Relaxed structures: Fm-3m Rb2O(111) on P42/mnm MgF2(101)

4 cells of Rb2O(111) on 3 of MgF2(101), with [10-1] along [010]; the film is strained by +0.4% and −3.3% in the plane and +2.4% along its normal. The learned potential PET-MAD placed the film on the substrate, for up to three pairs of terminations. DFT then relaxed up to 6 Å on each side of the interface, with the rest of the substrate held and the rest of the film rigid, and the same atoms of each slab alone.

The interface (96 F, 48 Mg, 20 O and 40 Rb atoms), relaxed in r2SCAN+rVV10:
204
Lattice="4.5863 0 0 0 16.4851 0 0 0 53.76" pbc="T T F"
F 0.908 2.258 6.756
F 1.381 5.004 6.754
F 0.908 7.753 6.756
F 1.381 10.499 6.754
F 0.908 13.248 6.756
F 1.381 15.994 6.754
Mg 0.13 0.723 7.543
Mg 2.162 3.471 7.542
Mg 0.13 6.218 7.543
Mg 2.162 8.966 7.542
Mg 0.13 11.713 7.543
Mg 2.162 14.461 7.542
F 3.187 1.837 8.209
F 3.69 4.585 8.211
F 3.187 7.332 8.209
F 3.69 10.08 8.211
F 3.187 12.827 8.209
F 3.69 15.575 8.211
F 0.902 0.598 9.333
F 1.39 3.345 9.333
F 0.902 6.093 9.333
F 1.39 8.84 9.333
F 0.902 11.588 9.333
F 1.39 14.335 9.333
Mg 2.314 1.75 10.043
Mg 4.566 4.497 10.043
Mg 2.314 7.245 10.043
Mg 4.566 9.992 10.043
Mg 2.314 12.74 10.043
Mg 4.566 15.487 10.043
F 3.191 0.156 10.808
F 3.689 2.903 10.808
F 3.191 5.651 10.808
F 3.689 8.398 10.808
F 3.191 11.146 10.808
F 3.689 13.893 10.808
F 1.388 1.682 11.818
F 0.905 4.429 11.818
F 1.388 7.177 11.818
F 0.905 9.924 11.818
F 1.388 12.672 11.818
F 0.905 15.419 11.818
Mg 2.293 0.093 12.583
Mg 0 2.84 12.583
Mg 2.293 5.588 12.583
Mg 0 8.335 12.583
Mg 2.293 11.083 12.583
Mg 0 13.831 12.583
F 3.682 1.252 13.348
F 3.198 3.999 13.348
F 3.682 6.747 13.348
F 3.198 9.494 13.348
F 3.682 12.242 13.348
F 3.198 14.989 13.348
F 1.388 0.015 14.344
F 0.905 2.762 14.344
F 1.388 5.51 14.344
F 0.905 8.257 14.344
F 1.388 11.005 14.344
F 0.905 13.752 14.344
Mg 0 1.173 15.109
Mg 2.293 3.921 15.109
Mg 0 6.668 15.109
Mg 2.293 9.416 15.109
Mg 0 12.163 15.109
Mg 2.293 14.911 15.109
F 3.198 2.332 15.874
F 3.682 5.08 15.874
F 3.198 7.827 15.874
F 3.682 10.575 15.874
F 3.198 13.322 15.874
F 3.682 16.07 15.874
F 0.905 1.095 16.871
F 1.388 3.842 16.871
F 0.905 6.59 16.871
F 1.388 9.338 16.871
F 0.905 12.085 16.871
F 1.388 14.833 16.871
Mg 2.293 2.254 17.635
Mg 0 5.001 17.635
Mg 2.293 7.749 17.635
Mg 0 10.496 17.635
Mg 2.293 13.244 17.635
Mg 0 15.991 17.635
F 3.198 0.665 18.4
F 3.682 3.413 18.4
F 3.198 6.16 18.4
F 3.682 8.908 18.4
F 3.198 11.655 18.4
F 3.682 14.403 18.4
F 1.388 2.175 19.397
F 0.905 4.923 19.397
F 1.388 7.67 19.397
F 0.905 10.418 19.397
F 1.388 13.165 19.397
F 0.905 15.913 19.397
Mg 2.293 0.587 20.162
Mg 0 3.334 20.162
Mg 2.293 6.082 20.162
Mg 0 8.829 20.162
Mg 2.293 11.577 20.162
Mg 0 14.324 20.162
F 3.699 1.732 20.932
F 3.183 4.48 20.924
F 3.697 7.231 20.927
F 3.185 9.981 20.943
F 3.691 12.727 20.94
F 3.181 15.471 20.934
F 1.4 0.521 21.946
F 0.893 3.268 21.943
F 1.401 6.015 21.937
F 0.9 8.767 21.941
F 1.391 11.515 21.951
F 0.884 14.26 21.953
Mg 0.022 1.668 22.717
Mg 2.279 4.416 22.702
Mg 0.024 7.173 22.702
Mg 2.263 9.923 22.732
Mg 0.009 12.661 22.734
Mg 2.27 15.406 22.719
F 3.687 0.071 23.434
F 3.193 2.816 23.424
F 3.696 5.568 23.407
F 3.199 8.32 23.427
F 3.175 13.808 23.448
F 3.675 11.064 23.46
F 1.415 4.327 24.525
F 0.918 7.064 24.515
F 1.389 15.332 24.547
F 0.881 1.592 24.558
F 1.372 9.806 24.564
F 0.877 12.569 24.568
Mg 2.424 2.7 25.218
Mg 4.496 5.436 25.182
Mg 2.425 8.157 25.211
Mg 2.382 13.699 25.245
Mg 4.451 16.431 25.233
Mg 4.437 10.933 25.268
F 3.164 1.142 26.006
F 3.693 3.914 25.978
F 3.25 6.636 25.985
F 3.627 9.392 26.027
F 3.183 12.168 26.031
F 3.684 14.883 26.009
Rb 1.812 1.033 28.704
Rb 3.852 5.235 28.717
Rb 1.796 9.36 28.705
Rb 3.999 13.469 28.663
O 1.659 6.548 29.824
O 1.738 14.788 29.77
O 3.951 2.368 29.898
O 4.058 10.654 29.854
Rb 1.629 3.766 30.78
Rb 4.014 7.926 30.788
Rb 1.728 12.052 30.768
Rb 4.043 16.148 30.789
Rb 3.972 2.364 32.777
Rb 1.71 6.481 32.756
Rb 4.008 10.615 32.763
Rb 1.719 14.732 32.762
O 1.705 3.725 33.755
O 3.998 7.847 33.755
O 1.705 11.968 33.755
O 3.998 16.089 33.755
Rb 1.705 0.979 34.746
Rb 3.998 5.1 34.746
Rb 1.705 9.221 34.746
Rb 3.998 13.342 34.746
Rb 1.705 3.725 36.728
Rb 3.998 7.847 36.728
Rb 1.705 11.968 36.728
Rb 3.998 16.089 36.728
O 1.705 0.978 37.72
O 3.998 5.099 37.72
O 1.705 9.22 37.72
O 3.998 13.342 37.72
Rb 3.998 2.352 38.711
Rb 1.705 6.474 38.711
Rb 3.998 10.595 38.711
Rb 1.705 14.716 38.711
Rb 1.705 0.978 40.693
Rb 3.998 5.099 40.693
Rb 1.705 9.22 40.693
Rb 3.998 13.342 40.693
O 3.998 2.352 41.686
O 1.705 6.473 41.686
O 3.998 10.594 41.686
O 1.705 14.716 41.686
Rb 1.708 3.703 42.698
Rb 4.001 7.824 42.698
Rb 1.708 11.946 42.698
Rb 4.001 16.067 42.698
Rb 4.006 2.283 44.698
Rb 1.713 6.404 44.698
Rb 4.006 10.525 44.698
Rb 1.713 14.646 44.698
O 1.706 3.676 45.667
O 3.999 7.798 45.667
O 1.706 11.919 45.667
O 3.999 16.04 45.667
Rb 1.712 0.866 46.867
Rb 4.006 4.987 46.867
Rb 1.712 9.108 46.867
Rb 4.006 13.23 46.867

The strained slab of Fm-3m Rb2O(111) alone (20 O and 40 Rb atoms), relaxed in r2SCAN+rVV10:
60
Lattice="4.5863 0 0 0 16.4851 0 0 0 32" pbc="T T F"
Rb 1.704 1.075 6.952
Rb 3.987 5.22 6.956
Rb 1.698 9.33 6.956
Rb 3.993 13.457 6.957
O 3.987 2.4 8.078
O 1.696 6.53 8.077
O 3.991 10.649 8.079
O 1.701 14.773 8.076
Rb 1.691 3.78 9.047
Rb 3.99 7.914 9.063
Rb 1.697 12.031 9.055
Rb 3.993 16.157 9.063
Rb 3.987 2.369 11.04
Rb 1.698 6.481 11.036
Rb 3.989 10.609 11.04
Rb 1.697 14.728 11.038
O 1.696 3.722 12.036
O 3.989 7.843 12.036
O 1.696 11.964 12.036
O 3.989 16.085 12.036
Rb 1.696 0.975 13.026
Rb 3.989 5.096 13.026
Rb 1.696 9.217 13.026
Rb 3.989 13.339 13.026
Rb 1.696 3.722 15.008
Rb 3.989 7.843 15.008
Rb 1.696 11.964 15.008
Rb 3.989 16.085 15.008
O 1.696 0.974 16.001
O 3.989 5.096 16.001
O 1.696 9.217 16.001
O 3.989 13.338 16.001
Rb 3.989 2.349 16.992
Rb 1.696 6.47 16.992
Rb 3.989 10.591 16.992
Rb 1.696 14.712 16.992
Rb 1.696 0.974 18.973
Rb 3.989 5.095 18.973
Rb 1.696 9.217 18.973
Rb 3.989 13.338 18.973
O 3.989 2.348 19.966
O 1.696 6.469 19.966
O 3.989 10.591 19.966
O 1.696 14.712 19.966
Rb 1.698 3.699 20.979
Rb 3.992 7.821 20.979
Rb 1.698 11.942 20.979
Rb 3.992 16.063 20.979
Rb 3.997 2.279 22.978
Rb 1.704 6.4 22.978
Rb 3.997 10.521 22.978
Rb 1.704 14.643 22.978
O 1.697 3.672 23.947
O 3.99 7.794 23.947
O 1.697 11.915 23.947
O 3.99 16.036 23.947
Rb 1.703 0.862 25.147
Rb 3.997 4.983 25.147
Rb 1.703 9.105 25.147
Rb 3.997 13.226 25.147
